Relaxed structures: Ni(001) on TiO2-ended SrTiO3(001) (cubic perovskite structure)

The metal film is strained to fit the substrate, and the learned potential PET-MAD placed it. DFT then relaxed the substrate's upper half and the film's two nearest planes, with the rest of the film rigid.

The substrate's slab alone (45 O, 15 Sr and 15 Ti atoms), relaxed in r2SCAN+rVV10:
75
Lattice="3.8971 7.7941 0 -7.7941 3.8971 0 0 0 28.0475" pbc="T T F"
O -1.949 1.949 5.5
O -5.846 5.846 5.5
O -1.949 5.846 5.5
O 1.948 5.846 5.5
O -1.949 9.743 5.5
Sr -7.793 3.898 5.688
Sr -3.896 3.898 5.688
Sr 0.001 3.898 5.688
Sr -3.896 7.795 5.688
Sr 0.001 7.795 5.688
O -3.897 1.949 7.447
Ti -1.947 1.949 7.401
O 0 1.949 7.447
O -5.844 3.897 7.447
O -1.947 3.897 7.447
Ti -5.844 5.846 7.401
O -3.897 5.846 7.447
Ti -1.947 5.846 7.401
O 0 5.846 7.447
Ti 1.95 5.846 7.401
O -5.844 7.794 7.447
O -1.947 7.794 7.447
O 1.95 7.794 7.447
O -3.897 9.743 7.447
Ti -1.947 9.743 7.401
Sr 0 0 9.417
O -1.949 1.948 9.417
Sr -3.897 3.897 9.417
Sr 0 3.897 9.417
O -5.846 5.846 9.417
O -1.949 5.846 9.417
O 1.949 5.846 9.417
Sr -3.897 7.794 9.417
Sr 0 7.794 9.417
O -1.949 9.743 9.417
Ti -1.959 1.923 11.331
Ti -5.856 5.819 11.331
Ti -1.958 5.819 11.33
Ti 1.939 5.819 11.331
O -3.892 5.864 11.35
Ti -1.959 9.716 11.33
O -3.893 1.967 11.352
O 0.005 1.966 11.352
O -5.839 3.91 11.353
O -1.943 3.911 11.351
O 1.955 3.91 11.354
O 0.005 5.863 11.352
O -1.942 7.807 11.354
O 1.955 7.808 11.352
O -3.892 9.76 11.35
O -1.944 1.968 13.312
O -5.834 5.86 13.314
O -1.943 5.86 13.316
O 1.955 5.865 13.314
O -1.945 9.759 13.315
Sr -3.907 3.877 13.42
Sr -0.006 3.875 13.425
Sr -3.907 7.77 13.421
Sr -0.007 7.772 13.424
Sr 3.887 7.773 13.423
Ti -1.976 1.896 15.149
O -3.879 1.992 15.234
O 0.023 1.994 15.232
O -5.828 3.946 15.247
O -1.932 3.942 15.246
O 1.965 3.948 15.243
Ti -5.87 5.785 15.151
Ti -1.973 5.789 15.152
Ti 1.923 5.791 15.152
O -3.872 5.888 15.241
O 0.02 5.889 15.24
O -1.933 7.844 15.247
O 1.963 7.849 15.244
Ti -1.973 9.685 15.15
O -3.88 9.789 15.24

The substrate's slab alone (45 O, 15 Sr and 15 Ti atoms), relaxed in r2SCAN+rVV10:
75
Lattice="3.8971 7.7941 0 -7.7941 3.8971 0 0 0 28.0475" pbc="T T F"
O -1.949 1.949 5.5
O -5.846 5.846 5.5
O -1.949 5.846 5.5
O 1.948 5.846 5.5
O -1.949 9.743 5.5
Sr -7.793 3.898 5.688
Sr -3.896 3.898 5.688
Sr 0.001 3.898 5.688
Sr -3.896 7.795 5.688
Sr 0.001 7.795 5.688
O -3.897 1.949 7.447
Ti -1.947 1.949 7.401
O 0 1.949 7.447
O -5.844 3.897 7.447
O -1.947 3.897 7.447
Ti -5.844 5.846 7.401
O -3.897 5.846 7.447
Ti -1.947 5.846 7.401
O 0 5.846 7.447
Ti 1.95 5.846 7.401
O -5.844 7.794 7.447
O -1.947 7.794 7.447
O 1.95 7.794 7.447
O -3.897 9.743 7.447
Ti -1.947 9.743 7.401
Sr 0 0 9.417
O -1.949 1.948 9.417
Sr -3.897 3.897 9.417
Sr 0 3.897 9.417
O -5.846 5.846 9.417
O -1.949 5.846 9.417
O 1.949 5.846 9.417
Sr -3.897 7.794 9.417
Sr 0 7.794 9.417
O -1.949 9.743 9.417
Ti -1.934 1.935 11.333
Ti -5.832 5.833 11.333
Ti -1.935 5.833 11.333
Ti 1.963 5.833 11.333
Ti -1.935 9.73 11.333
O -3.904 1.956 11.354
O -0.007 1.956 11.354
O -5.854 3.903 11.354
O -1.958 3.903 11.354
O 1.94 3.903 11.354
O -3.904 5.854 11.354
O -0.007 5.854 11.354
O -1.958 7.8 11.354
O 1.94 7.8 11.354
O -3.904 9.751 11.354
O -1.961 1.96 13.315
O -5.858 5.858 13.315
O -1.961 5.858 13.315
O 1.936 5.858 13.315
O -1.961 9.755 13.315
Sr -3.88 3.88 13.422
Sr 0.018 3.88 13.422
Sr -3.88 7.777 13.422
Sr 0.018 7.777 13.422
Sr -3.88 11.674 13.422
Ti -1.9 1.9 15.152
O -3.938 1.986 15.244
O -0.041 1.986 15.244
O -5.883 3.938 15.244
O -1.986 3.938 15.244
O 1.911 3.938 15.244
Ti -5.797 5.798 15.152
Ti -1.9 5.798 15.152
Ti 1.997 5.798 15.152
O -3.938 5.883 15.244
O -0.041 5.883 15.244
O -1.986 7.835 15.244
O 1.911 7.835 15.244
Ti -1.9 9.694 15.152
O -3.938 9.78 15.244

The strained film alone (52 Ni atoms), relaxed in r2SCAN+rVV10:
52
Lattice="3.8971 7.7941 0 -7.7941 3.8971 0 0 0 28.0475" pbc="T T F"
Ni -0.367 0.669 17.516
Ni -1.566 2.767 17.516
Ni -4.864 3.666 17.516
Ni 0.532 3.966 17.516
Ni -2.766 4.866 17.516
Ni -6.063 5.765 17.516
Ni -0.667 6.065 17.516
Ni -3.965 6.964 17.516
Ni 1.431 7.264 17.516
Ni -1.866 8.163 17.516
Ni -5.164 9.062 17.516
Ni 0.232 9.362 17.516
Ni -3.065 10.261 17.516
Ni -2.016 1.118 19.219
Ni 0.082 2.318 19.219
Ni -3.215 3.217 19.219
Ni -6.513 4.116 19.219
Ni -1.117 4.416 19.219
Ni -4.414 5.315 19.219
Ni 0.982 5.615 19.219
Ni -2.316 6.514 19.219
Ni 3.08 6.814 19.219
Ni -5.613 7.414 19.219
Ni -0.217 7.713 19.219
Ni -3.515 8.613 19.219
Ni -1.417 9.812 19.219
Ni -0.368 0.668 21.01
Ni -1.567 2.767 21.01
Ni -4.864 3.666 21.01
Ni 0.531 3.966 21.01
Ni -2.766 4.865 21.01
Ni -6.064 5.764 21.01
Ni -0.668 6.064 21.01
Ni -3.965 6.963 21.01
Ni 1.431 7.263 21.01
Ni -1.867 8.163 21.01
Ni -5.164 9.062 21.01
Ni 0.232 9.362 21.01
Ni -3.066 10.261 21.01
Ni -2.017 1.118 22.744
Ni 0.082 2.317 22.744
Ni -3.216 3.216 22.744
Ni -6.513 4.116 22.744
Ni -1.117 4.415 22.744
Ni -4.415 5.315 22.744
Ni 0.981 5.614 22.744
Ni -2.316 6.514 22.744
Ni 3.08 6.814 22.744
Ni -5.614 7.413 22.744
Ni -0.218 7.713 22.744
Ni -3.515 8.612 22.744
Ni -1.417 9.811 22.744
